Relaxed point defects in ThHf4C5 (R-3m)

Each is one defect in a periodic cell, named by the atoms that it adds and removes. Nearby atoms may have rearranged, and its site needn't be the most stable one. Unless it was free, the lattice is the bulk crystal's, which may come from another functional.

One C vacancy (C44Hf36Th9), relaxed in r2SCAN:
89
Lattice="-3.3604 3.8803 13.9645 -8.4011 -4.8504 13.9645 -1.6802 -0.9701 27.929" pbc="T T T"
Hf -1.678 -0.969 2.998
Hf -3.355 -1.937 5.655
Hf -1.678 0.968 5.662
C -1.682 -0.971 6.985
C -3.35 -1.934 9.658
C -1.669 0.964 9.664
Hf -1.763 -1.018 10.905
C -5.041 -2.91 12.277
C -3.328 -0.004 12.283
Th -5.04 0.961 13.948
Th -6.718 -1.941 13.972
Th -3.361 -1.941 13.974
C -3.315 1.915 15.606
C -6.715 -3.877 15.67
C -5.039 -0.972 15.669
C -1.68 -0.97 15.69
Hf -8.391 -2.909 16.986
Hf -5.043 -2.911 16.985
Hf -6.717 -0.009 16.986
Hf -3.362 -0.007 16.984
C -8.411 -4.856 18.28
C -6.72 -1.938 18.305
C -3.36 -1.94 18.31
C -5.041 0.982 18.281
Hf -6.72 -3.88 19.635
Hf -8.396 -0.976 19.632
Hf -5.035 -0.975 19.623
Hf -1.689 -0.975 19.628
Hf -3.361 1.943 19.627
C -8.4 -2.91 20.951
C -5.043 -2.912 20.955
C -6.721 0.003 20.961
C -3.362 0.007 20.956
Hf -8.401 -4.85 22.295
Hf -6.707 -1.935 22.262
Hf -3.361 -1.941 22.288
Hf -5.039 0.957 22.257
C -6.729 -3.885 23.625
C -8.399 -0.984 23.621
C -5.04 -0.97 23.604
C -1.68 -0.97 23.604
C -3.36 1.953 23.628
Hf -5.056 -2.919 24.93
Hf -8.401 -2.813 24.872
Hf -6.721 0.001 24.92
Hf -3.36 0.018 24.93
C -10.06 -1.965 26.247
C -6.74 -1.965 26.248
C -5.028 1 26.247
C -3.359 -1.939 26.253
Th -8.401 -0.967 27.937
Th -5.048 -0.965 27.913
Th -10.046 -3.901 28.026
Th -6.755 -3.9 28.027
C -5.084 -2.935 29.57
C -6.722 0.002 29.633
C -3.359 0.051 29.571
C -8.401 -2.912 29.651
Hf -5.048 0.973 30.949
Hf -8.401 -4.85 30.997
Hf -10.075 -1.932 30.95
Hf -6.727 -1.932 30.951
C -5.031 -0.976 32.245
C -10.081 -3.879 32.272
C -6.718 -3.879 32.272
C -8.399 -0.971 32.269
Hf -8.404 -2.903 33.597
Hf -6.722 0.007 33.588
C -8.399 -4.849 34.934
C -10.081 -1.94 34.915
C -6.718 -1.942 34.925
C -5.035 0.965 34.92
Hf -10.082 -3.894 36.225
Hf -6.72 -3.88 36.218
Hf -8.39 -0.96 36.227
Hf -5.051 -0.962 36.221
C -8.412 -2.902 37.585
C -6.721 0 37.568
Hf -9.997 -1.989 38.836
Hf -8.401 -4.85 38.886
Hf -6.72 -1.94 38.885
Hf -5.025 0.961 38.894
C -10.092 -3.849 40.211
C -8.432 -0.974 40.212
Th -10.074 -5.816 41.878
Th -11.762 -2.869 41.991
C -10.083 -1.939 43.616
C -11.76 -2.91 46.237
Hf -11.773 -2.904 50.19
